Relaxed structures: Im-3m K(100) on Pnma Ba3GeO(010)

2 cells of K(100) on 1 of Ba3GeO(010), with [011] along [001]; the film is strained by +1.1% and +0.1% in the plane and +0.0% along its normal. The learned potential PET-MAD placed the film on the substrate, for up to three pairs of terminations. DFT then relaxed up to 6 Å on each side of the interface, with the rest of the substrate held and the rest of the film rigid, and the same atoms of each slab alone.

The interface (Ba30Ge10K10O10), relaxed in r2SCAN+rVV10:
60
Lattice="7.5074 0 0 0 7.5859 0 0 0 51.2" pbc="T T F"
Ba 5.199 1.669 6.85
O 4.145 3.684 6.788
Ba 5.694 5.381 6.957
Ba 2.91 3.92 8.928
Ba 0.664 0.147 9.108
Ge 7.208 3.423 9.086
Ge 3.862 7.307 9.184
Ba 5.333 1.646 11.34
Ba 5.843 5.399 11.316
O 0.057 7.572 11.67
O 3.684 3.782 11.765
Ba 1.61 2.164 12.16
Ba 2.143 5.957 12.16
Ge 3.682 0.236 14.433
Ba 4.296 3.687 14.433
Ge 0.071 4.029 14.433
Ba 6.965 7.48 14.433
Ba 1.61 2.164 16.706
Ba 2.143 5.957 16.706
O 0 0 17.108
O 3.754 3.793 17.108
Ba 5.364 1.629 17.511
Ba 5.897 5.422 17.511
Ba 0.542 0.106 19.783
Ge 7.436 3.557 19.783
Ba 3.212 3.899 19.783
Ge 3.825 7.35 19.783
Ba 5.364 1.629 22.056
Ba 5.897 5.422 22.056
O 0 0 22.459
O 3.754 3.793 22.459
Ba 1.61 2.164 22.861
Ba 2.143 5.957 22.861
Ge 3.682 0.236 25.134
Ba 4.296 3.687 25.134
Ge 0.071 4.029 25.134
Ba 6.965 7.48 25.134
Ba 1.61 2.164 27.407
Ba 2.143 5.957 27.407
O 3.724 3.789 27.815
O 0.038 7.579 27.894
Ba 5.358 1.647 28.247
Ba 5.863 5.415 28.239
Ba 0.598 0.109 30.474
Ge 7.29 3.49 30.527
Ba 3.037 3.897 30.525
Ge 3.845 7.338 30.492
Ba 5.714 5.374 32.687
Ba 5.166 1.733 32.791
O 3.862 3.782 32.974
K 1.553 2.597 33.856
K 2.446 5.999 33.865
K 4.285 3.501 36.667
K 7.429 7.317 36.775
K 0.218 3.524 38.88
K 3.972 7.317 38.88
K 3.973 3.519 41.528
K 0.219 7.312 41.528
K 0.22 3.523 44.176
K 3.973 7.316 44.176

The strained slab of Im-3m K(100) alone (K10), relaxed in r2SCAN+rVV10:
10
Lattice="7.5074 0 0 0 7.5859 0 0 0 24" pbc="T T F"
K 0.225 3.467 6.805
K 3.978 7.264 6.805
K 3.963 3.472 9.571
K 0.212 7.258 9.572
K 0.201 3.47 11.999
K 3.955 7.262 11.999
K 3.956 3.464 14.646
K 0.202 7.257 14.646
K 0.202 3.468 17.295
K 3.956 7.261 17.295
